Relaxed structures: NiAl(110) on Al-ended Ta2AlC(0001) (211 MAX structure)

The metal film is strained to fit the substrate, and the learned potential PET-MAD placed it. DFT then relaxed the substrate's upper half and the film's two nearest planes, with the rest of the film rigid.

The substrate's slab alone (16 Al, 16 C and 32 Ta atoms), relaxed in r2SCAN+rVV10:
64
Lattice="4.603 2.6576 0 -6.1373 10.6302 0 0 0 31.2175" pbc="T T F"
Ta 0.003 1.773 5.5
Ta 3.071 1.773 5.5
Ta -1.532 4.43 5.5
Ta 1.537 4.43 5.5
Ta -3.066 7.088 5.5
Ta 0.003 7.088 5.5
Ta -4.6 9.745 5.5
Ta -1.532 9.745 5.5
C 0.002 0.001 6.7
C -1.532 2.658 6.7
C 1.536 2.658 6.7
C -3.067 5.316 6.7
C 0.002 5.316 6.7
C -4.601 7.973 6.7
C -1.532 7.973 6.7
C -3.067 10.631 6.7
Ta 1.536 0.886 7.965
Ta 0.002 3.544 7.965
Ta 3.071 3.544 7.965
Ta -1.533 6.201 7.965
Ta 1.536 6.201 7.965
Ta -3.067 8.859 7.965
Ta 0.002 8.859 7.965
Ta -1.532 11.517 7.965
Al 0 1.772 10.207
Al 3.069 1.772 10.207
Al -1.534 4.429 10.207
Al 1.534 4.429 10.207
Al -3.069 7.087 10.207
Al 0 7.087 10.207
Al -4.603 9.744 10.207
Al -1.534 9.744 10.207
Ta 1.534 0.886 12.427
Ta 0 3.543 12.427
Ta 3.069 3.543 12.427
Ta -1.534 6.201 12.427
Ta 1.534 6.201 12.427
Ta -3.069 8.858 12.427
Ta 0 8.859 12.427
Ta -1.534 11.516 12.427
C 1.531 2.656 13.688
C 4.6 2.656 13.688
C -0.003 5.314 13.688
C 3.066 5.314 13.688
C -1.537 7.971 13.688
C 1.532 7.971 13.688
C -3.072 10.629 13.688
C -0.003 10.629 13.688
Ta -0.006 1.768 14.944
Ta 3.063 1.768 14.944
Ta -1.54 4.426 14.944
Ta 1.529 4.426 14.944
Ta -3.074 7.083 14.944
Ta -0.006 7.084 14.944
Ta -4.609 9.741 14.944
Ta -1.54 9.741 14.944
Al 1.532 0.884 17.164
Al -0.003 3.542 17.164
Al 3.066 3.542 17.164
Al -1.537 6.2 17.164
Al 1.532 6.2 17.164
Al -3.071 8.857 17.164
Al -0.003 8.857 17.164
Al -1.537 11.515 17.164

The strained film alone (24 Al and 24 Ni atoms), relaxed in r2SCAN+rVV10:
48
Lattice="4.603 2.6576 0 -6.1373 10.6302 0 0 0 31.2175" pbc="T T F"
Al 0.215 2.723 19.204
Al 2.517 4.052 19.204
Al -1.831 6.266 19.204
Al 0.471 7.595 19.204
Al -3.876 9.81 19.204
Al -1.575 11.138 19.204
Ni 0.087 0.287 19.419
Ni 2.389 1.615 19.419
Ni -1.959 3.83 19.419
Ni 0.343 5.159 19.419
Ni -4.005 7.373 19.419
Ni -1.703 8.702 19.419
Al 1.238 0.95 21.399
Ni -0.936 2.057 21.402
Al 3.539 2.279 21.399
Ni 1.366 3.386 21.402
Al -0.808 4.493 21.399
Ni -2.982 5.601 21.402
Al 1.494 5.822 21.399
Ni -0.68 6.93 21.402
Al -2.854 8.037 21.399
Ni -5.027 9.144 21.402
Al -0.552 9.366 21.399
Ni -2.726 10.473 21.402
Ni 0.087 0.285 23.485
Ni 2.389 1.613 23.485
Al 0.215 2.721 23.485
Ni -1.959 3.828 23.485
Al 2.517 4.049 23.485
Ni 0.343 5.157 23.485
Al -1.831 6.264 23.485
Ni -4.004 7.371 23.485
Al 0.471 7.593 23.485
Ni -1.703 8.7 23.485
Al -3.877 9.807 23.485
Al -1.575 11.136 23.485
Al 1.238 0.949 25.505
Ni -0.936 2.056 25.505
Al 3.539 2.278 25.505
Ni 1.366 3.385 25.505
Al -0.808 4.492 25.505
Ni -2.981 5.6 25.505
Al 1.494 5.821 25.505
Ni -0.68 6.928 25.505
Al -2.854 8.036 25.505
Ni -5.027 9.143 25.505
Al -0.552 9.365 25.505
Ni -2.726 10.472 25.505
